Relaxed surfaces of RuAl3Ge2 (Pbcn)

Miller indices refer to the conventional cell with roughly a = 6.3 Å, b = 6.3 Å, c = 9.9 Å. A slab's termination, or an adsorbate's site, needn't be the most stable one. Unless it was free, the lattice is the bulk crystal's, which may come from another functional.

A (110) slab (36 Al, 24 Ge and 12 Ru atoms), relaxed in r2SCAN with the first 24 atoms held:
72
Lattice="8.9677 0 0 0 9.7407 0 0 0 26.5756" pbc="T T F"
Ge 0.831 1.356 11.719
Al 3.51 1.441 11.694
Al 7.993 3.429 11.694
Ge 5.315 3.514 11.719
Ge 8.018 6.227 11.731
Ge 3.534 8.384 11.731
Al 5.339 6.312 11.756
Al 0.855 8.299 11.756
Al 6.623 1.441 13.052
Al 2.139 3.429 13.052
Ge 2.176 6.227 13.076
Ge 6.66 8.384 13.076
Ru 4.374 2.435 13.936
Ru 8.857 2.435 13.936
Al 4.405 0 13.967
Al 8.888 0 13.967
Al 4.405 4.87 13.967
Al 8.888 4.87 13.967
Ru 4.435 7.306 13.998
Ru 8.919 7.306 13.998
Ge 2.149 1.356 14.857
Ge 6.633 3.514 14.857
Al 6.67 6.312 14.882
Al 2.186 8.299 14.882
Ge 5.277 1.483 6.991
Ge 0.793 3.388 6.991
Ge 3.612 6.443 7.032
Ge 8.096 8.168 7.032
Al 7.964 1.503 7.216
Al 3.48 3.367 7.216
Al 0.925 6.332 7.238
Al 5.409 8.279 7.238
Ge 6.729 6.29 8.619
Ge 2.245 8.321 8.619
Al 2.149 1.468 8.719
Al 6.633 3.403 8.719
Al 4.557 0.046 9.336
Al 0.073 4.824 9.336
Al 4.336 4.93 9.315
Al 8.82 9.681 9.315
Ru 8.88 2.405 9.479
Ru 4.397 2.466 9.479
Ru 4.479 7.339 9.543
Ru 8.963 7.272 9.543
Ge 6.673 1.314 10.411
Ge 2.189 3.557 10.411
Al 2.226 6.31 10.427
Al 6.71 8.301 10.427
Ge 5.283 1.388 16.196
Al 7.953 1.436 16.19
Al 3.469 3.434 16.19
Ge 0.799 3.482 16.196
Al 0.818 6.302 16.248
Ge 3.473 6.253 16.234
Al 5.302 8.309 16.248
Ge 7.957 8.358 16.234
Al 2.118 1.354 17.55
Al 6.601 3.516 17.55
Ge 6.637 6.177 17.721
Ge 2.153 8.434 17.721
Ru 8.839 2.42 18.318
Ru 4.356 2.45 18.318
Ru 4.404 7.324 18.378
Ru 8.887 7.287 18.378
Al 4.374 0.017 18.637
Al 8.858 4.854 18.637
Al 4.422 4.873 18.661
Al 8.906 9.738 18.661
Al 2.149 6.258 19.08
Al 6.633 8.354 19.08
Ge 6.648 1.48 19.167
Ge 2.164 3.39 19.167

A (001) slab (24 Al, 16 Ge and 8 Ru atoms), relaxed in r2SCAN with the first 24 atoms held:
48
Lattice="6.313 0 0 0 6.3691 0 0 0 32.5452" pbc="T T F"
Al 0 0 12.08
Al 3.157 3.185 12.08
Ge 4.112 0.956 13.437
Ge 0.956 2.229 13.437
Al 5.401 4.149 13.522
Al 2.245 5.404 13.522
Ru 0.044 0 14.516
Ru 3.2 3.185 14.516
Al 2.245 0.965 15.509
Al 5.401 2.22 15.509
Ge 0.956 4.14 15.594
Ge 4.112 5.414 15.594
Al 0 0 16.951
Al 3.157 3.185 16.951
Ge 2.201 0.956 18.307
Ge 5.357 2.229 18.307
Al 0.912 4.149 18.392
Al 4.068 5.404 18.392
Ru 6.269 0 19.386
Ru 3.113 3.185 19.386
Al 4.068 0.965 20.38
Al 0.912 2.22 20.38
Ge 5.357 4.14 20.465
Ge 2.201 5.414 20.465
Al 6.188 0.325 7.149
Al 3.032 2.86 7.149
Ge 2.174 0.842 8.482
Ge 5.33 2.343 8.482
Al 0.886 4.146 8.72
Al 4.043 5.407 8.72
Ru 3.114 3.205 9.653
Ru 6.27 6.349 9.653
Al 4.103 1.014 10.637
Al 0.946 2.17 10.637
Ge 5.359 4.126 10.745
Ge 2.202 5.427 10.745
Al 6.294 0.003 21.813
Al 3.137 3.182 21.813
Ge 4.14 0.976 23.138
Ge 0.984 2.209 23.138
Al 5.399 4.135 23.19
Al 2.243 5.419 23.19
Ru 3.23 3.202 24.205
Ru 0.074 6.352 24.205
Al 2.239 1.014 25.141
Al 5.395 2.17 25.141
Ge 0.989 4.102 25.107
Ge 4.145 5.452 25.107

A (100) slab (24 Al, 16 Ge and 8 Ru atoms), relaxed in r2SCAN:
48
Lattice="6.313 0 0 0 9.7407 0 0 0 25.9029" pbc="T T F"
Ge 2.07 1.823 7.117
Ge 4.243 6.693 7.117
Al 4.121 3.319 7.241
Al 2.192 8.19 7.241
Al 6.291 0.035 7.954
Al 0.022 4.906 7.954
Ru 6.22 2.445 8.284
Ru 0.093 7.316 8.284
Al 4.015 1.35 9.066
Al 2.298 6.22 9.066
Ge 2.125 3.501 9.153
Ge 4.188 8.371 9.153
Al 0.879 1.372 10.383
Ge 5.304 3.437 10.404
Al 5.434 6.242 10.383
Ge 1.009 8.307 10.404
Al 3.183 4.826 11.335
Al 3.13 9.696 11.335
Ru 3.062 2.388 11.377
Ru 3.251 7.258 11.377
Ge 5.305 1.343 12.299
Al 0.879 3.4 12.315
Ge 1.008 6.214 12.299
Al 5.434 8.27 12.315
Ge 2.149 1.343 13.603
Al 4.036 3.4 13.588
Ge 4.164 6.214 13.603
Al 2.277 8.27 13.588
Ru 6.219 2.388 14.526
Ru 0.094 7.258 14.526
Al 0.026 4.826 14.568
Al 6.287 9.696 14.568
Al 4.035 1.372 15.52
Ge 2.148 3.437 15.499
Al 2.278 6.242 15.52
Ge 4.165 8.307 15.499
Al 0.858 1.35 16.837
Ge 5.281 3.501 16.75
Al 5.455 6.22 16.837
Ge 1.032 8.371 16.75
Ru 3.064 2.445 17.619
Ru 3.249 7.316 17.619
Al 3.135 0.035 17.948
Al 3.178 4.906 17.948
Al 0.965 3.319 18.662
Al 5.348 8.19 18.662
Ge 5.226 1.823 18.786
Ge 1.087 6.693 18.786

A (010) slab (24 Al, 16 Ge and 8 Ru atoms), relaxed in r2SCAN:
48
Lattice="6.3691 0 0 0 9.7407 0 0 0 25.8007" pbc="T T F"
Ge 2.114 6.443 7.125
Ge 4.255 8.168 7.125
Al 4.232 1.21 7.707
Al 2.137 3.66 7.707
Al 6.203 4.89 7.943
Al 0.166 9.721 7.943
Ru 0 7.306 8.183
Ru 0 2.435 8.337
Ge 2.137 1.292 9.139
Ge 4.232 3.578 9.139
Al 4.153 6.311 9.083
Al 2.216 8.3 9.083
Ge 0.959 6.242 10.32
Ge 5.41 8.369 10.32
Al 5.445 1.41 10.462
Al 0.924 3.46 10.462
Ru 3.185 2.435 11.345
Al 3.177 4.876 11.331
Ru 3.185 7.306 11.288
Al 3.192 9.735 11.331
Ge 0.958 1.313 12.284
Ge 5.411 3.557 12.284
Al 5.382 6.33 12.257
Al 0.987 8.282 12.257
Al 4.172 1.459 13.544
Al 2.197 3.411 13.544
Ge 2.226 6.184 13.516
Ge 4.143 8.427 13.516
Al 0.008 0.006 14.47
Ru 0 2.435 14.513
Al 6.361 4.865 14.47
Ru 0 7.306 14.456
Al 4.108 6.281 15.339
Al 2.261 8.331 15.339
Ge 2.225 1.372 15.48
Ge 4.144 3.499 15.48
Al 5.4 1.44 16.718
Al 0.969 3.43 16.718
Ge 1.047 6.163 16.662
Ge 5.322 8.449 16.662
Ru 3.185 7.306 17.464
Ru 3.185 2.435 17.617
Al 3.35 0.02 17.858
Al 3.019 4.85 17.858
Al 5.322 6.081 18.094
Al 1.047 8.53 18.094
Ge 1.071 1.572 18.676
Ge 5.298 3.298 18.676

A (110) slab (72 Al, 48 Ge and 24 Ru atoms), relaxed in r2SCAN:
144
Lattice="9.7407 0 0 0 17.9354 0 0 0 27.9337" pbc="T T F"
Ge 1.289 3.855 6.997
Ge 6.195 5.177 7.001
Al 3.417 5.3 7.234
Al 8.258 3.691 7.272
Ge 8.308 1.008 7.475
Ge 3.529 7.945 7.514
Al 1.206 1.387 7.671
Al 6.138 7.589 7.718
Ge 6.269 2.256 8.637
Al 3.407 11.341 8.747
Ge 6.36 11.326 8.691
Al 1.488 15.713 8.696
Al 3.515 2.298 8.812
Al 1.427 6.787 8.799
Ge 8.462 6.795 8.765
Ge 8.306 15.695 8.791
Al 0.027 13.441 9.199
Al 4.871 13.576 9.192
Al 0.033 4.403 9.403
Al 4.916 4.671 9.405
Al 0.036 9.167 9.366
Al 4.843 17.831 9.352
Ru 2.416 0.124 9.483
Ru 2.456 4.533 9.501
Ru 7.33 4.525 9.547
Ru 7.336 8.948 9.549
Ru 2.482 9.035 9.494
Al 4.918 9.245 9.481
Ru 2.436 13.531 9.545
Ru 7.282 0.003 9.564
Ru 7.31 13.473 9.584
Al 9.721 17.827 9.572
Ge 1.325 11.307 10.297
Ge 3.547 15.731 10.283
Al 8.299 2.251 10.409
Ge 3.598 6.813 10.378
Al 8.369 11.265 10.363
Al 6.228 15.674 10.383
Ge 1.316 2.296 10.461
Al 6.324 6.766 10.489
Ge 6.198 0.938 11.718
Al 3.457 0.98 11.685
Al 6.298 3.65 11.747
Ge 3.547 3.672 11.715
Ge 8.415 5.408 11.738
Al 1.425 5.466 11.685
Ge 1.346 8.163 11.705
Ge 6.277 9.918 11.746
Al 3.433 9.97 11.709
Ge 3.538 12.638 11.697
Al 6.298 12.612 11.718
Al 1.422 14.41 11.669
Ge 8.392 14.401 11.727
Ge 1.413 17.078 11.714
Al 8.369 8.126 11.751
Al 8.249 17.047 11.786
Al 1.462 11.329 13.021
Ge 8.358 11.275 13.049
Al 3.442 15.783 13.034
Al 1.461 2.341 13.077
Ge 8.377 2.293 13.072
Ge 6.26 6.795 13.08
Al 3.393 6.852 13.067
Ge 6.216 15.729 13.071
Ru 2.443 0.11 13.93
Ru 2.439 4.606 13.93
Ru 2.429 9.097 13.933
Al 4.867 13.478 13.939
Al 9.737 13.545 13.945
Ru 2.433 13.571 13.939
Ru 7.309 0.037 14.004
Al 0.008 0.059 13.968
Al 4.878 0.087 13.962
Ru 7.314 4.533 14.004
Al 0.007 4.556 13.971
Al 4.879 4.584 13.966
Al 4.867 9.033 13.988
Ru 7.303 9.007 13.994
Al 9.737 9.1 13.994
Ru 7.299 13.481 14
Ge 3.506 2.349 14.862
Al 6.331 2.302 14.857
Ge 1.346 6.849 14.863
Al 8.313 6.795 14.9
Al 6.333 11.249 14.913
Ge 3.488 11.303 14.885
Al 8.264 15.726 14.867
Ge 1.389 15.783 14.854
Al 3.379 5.531 16.148
Al 1.427 0.993 16.187
Ge 8.418 0.97 16.218
Ge 1.328 3.704 16.216
Al 8.327 3.662 16.249
Ge 6.283 5.5 16.219
Ge 3.521 8.176 16.206
Ge 8.408 9.94 16.237
Al 1.427 9.966 16.215
Al 8.303 12.608 16.225
Ge 1.406 12.66 16.188
Ge 6.217 14.415 16.228
Al 3.499 14.451 16.183
Al 6.295 17.112 16.249
Ge 3.544 17.17 16.196
Al 6.292 8.168 16.265
Al 1.454 15.812 17.444
Ge 6.186 2.347 17.473
Al 3.428 2.391 17.525
Al 1.357 6.904 17.551
Al 3.498 11.312 17.571
Ge 6.196 11.271 17.637
Ge 8.468 15.764 17.556
Ge 8.418 6.847 17.65
Ru 2.44 9.105 18.349
Ru 2.459 0.117 18.386
Ru 7.326 0.109 18.433
Ru 2.412 4.639 18.37
Al 4.851 4.751 18.362
Ru 7.306 9.047 18.389
Ru 7.353 13.543 18.44
Ru 2.466 13.63 18.384
Al 4.903 0.239 18.53
Ru 7.287 4.519 18.451
Al 0.048 13.333 18.453
Al 0.046 17.907 18.528
Al 9.714 4.747 18.581
Al 4.906 13.411 18.568
Al 0.001 9.002 18.742
Al 4.897 9.137 18.735
Al 8.385 2.345 19.122
Ge 3.435 6.883 19.142
Al 6.297 15.791 19.135
Al 6.358 6.865 19.238
Al 8.278 11.236 19.187
Ge 1.49 11.252 19.242
Ge 3.592 15.782 19.168
Ge 1.399 2.386 19.296
Al 1.267 14.989 20.215
Al 6.077 3.256 20.263
Ge 8.399 14.633 20.42
Ge 3.438 3.635 20.459
Al 3.388 0.951 20.662
Al 8.287 17.278 20.699
Ge 6.159 0.788 20.937
Ge 1.325 17.401 20.932
